Relaxed point defects in Sc5Ti4N7 (R-3m)

Each is one defect in a periodic cell, named by the atoms that it adds and removes. Nearby atoms may have rearranged, and its site needn't be the most stable one. Unless it was free, the lattice is the bulk crystal's, which may come from another functional.

O in place of one N atom (N48OSc35Ti28), relaxed in r2SCAN:
112
Lattice="-7.7621 -2.6889 0 6.2097 -5.3778 0 13.9718 -9.8592 22.5383" pbc="T T T"
N -3.103 -5.377 0
N 0.002 -5.377 0
N 3.107 -5.377 0
N -7.76 -2.688 0
N -4.656 -2.688 0
N -1.551 -2.688 0
N 1.554 -2.688 0
Sc 0.001 -7.17 1.285
Sc 3.106 -7.17 1.285
Sc -4.656 -4.481 1.285
Sc -1.551 -4.481 1.285
Sc 1.554 -4.481 1.284
Sc 4.659 -4.481 1.285
Sc 0.001 -1.792 1.285
N 0.002 -8.962 2.673
N -1.551 -6.274 2.673
N 1.554 -6.274 2.673
N 4.659 -6.274 2.673
N -3.103 -3.585 2.673
N 0.002 -3.584 2.673
N 3.107 -3.585 2.673
Ti 1.554 -8.066 3.77
Ti 4.659 -8.067 3.77
Ti -3.104 -5.378 3.77
Ti 0.002 -5.377 3.771
Ti 3.105 -5.377 3.771
Ti 6.211 -5.378 3.771
Ti 1.554 -2.689 3.77
Ti 1.554 -9.857 6.186
Ti 4.66 -9.859 6.186
Ti 0.003 -7.167 6.188
Ti 3.109 -7.167 6.186
Ti 6.213 -7.169 6.188
Ti 1.555 -4.479 6.183
Ti 4.659 -4.48 6.188
N 3.107 -8.961 7.296
N 6.211 -8.961 7.294
N 9.318 -8.961 7.294
N -1.551 -6.273 7.292
N 1.555 -6.273 7.294
N 4.66 -6.273 7.292
N 7.764 -6.272 7.292
Sc 3.104 -10.753 8.669
Sc 6.215 -10.753 8.67
Sc 1.558 -8.063 8.668
Sc 4.66 -8.068 8.669
Sc 7.765 -8.068 8.67
Sc 3.105 -5.374 8.67
Sc 6.213 -5.376 8.673
N 4.658 -9.865 9.963
N 7.765 -9.858 9.956
N 10.876 -9.861 9.968
N -0.003 -7.172 9.968
N 3.115 -7.166 9.964
N 6.212 -7.162 9.968
N 9.312 -7.163 9.963
Sc 4.66 -11.622 11.245
Sc 4.635 -6.287 11.245
Sc 7.79 -6.286 11.245
Sc 7.759 -11.649 11.271
Sc 3.107 -8.962 11.272
Sc 6.216 -8.957 11.271
Sc 9.319 -8.967 11.271
N 3.117 -10.766 12.585
N 6.206 -10.769 12.585
N 9.333 -10.753 12.585
O 12.422 -10.754 12.584
N 1.54 -8.067 12.585
N 4.666 -8.051 12.585
N 7.756 -8.052 12.585
Sc 6.235 -12.533 13.894
Sc 9.321 -12.545 13.868
Sc 4.66 -9.861 13.869
Sc 7.765 -9.857 13.871
Sc 10.847 -9.845 13.895
Sc 6.212 -7.195 13.895
Sc 9.314 -7.167 13.869
N 4.66 -11.658 15.235
N 7.76 -11.653 15.239
N 10.875 -11.647 15.235
N 13.968 -11.646 15.235
N 3.107 -8.962 15.249
N 6.213 -8.957 15.238
N 9.321 -8.965 15.238
Ti 12.422 -10.755 16.349
Ti 7.769 -13.448 16.357
Ti 10.864 -13.445 16.357
Ti 9.309 -10.76 16.358
Ti 6.211 -10.746 16.358
Ti 7.773 -8.069 16.358
Ti 10.871 -8.059 16.357
Ti 10.869 -15.234 18.766
Ti 6.213 -12.546 18.769
Ti 9.316 -12.547 18.767
Ti 12.422 -12.547 18.769
Ti 15.528 -12.546 18.767
Ti 7.764 -9.857 18.767
Ti 10.869 -9.857 18.77
N 9.316 -14.34 19.868
N 12.421 -14.339 19.867
N 15.527 -14.34 19.866
N 7.764 -11.651 19.867
N 10.869 -11.65 19.865
N 13.973 -11.651 19.866
N 12.421 -8.962 19.865
Sc 12.421 -16.132 21.254
Sc 7.764 -13.443 21.254
Sc 10.869 -13.444 21.254
Sc 13.974 -13.443 21.254
Sc 17.079 -13.443 21.254
Sc 9.316 -10.755 21.254
Sc 12.422 -10.755 21.254
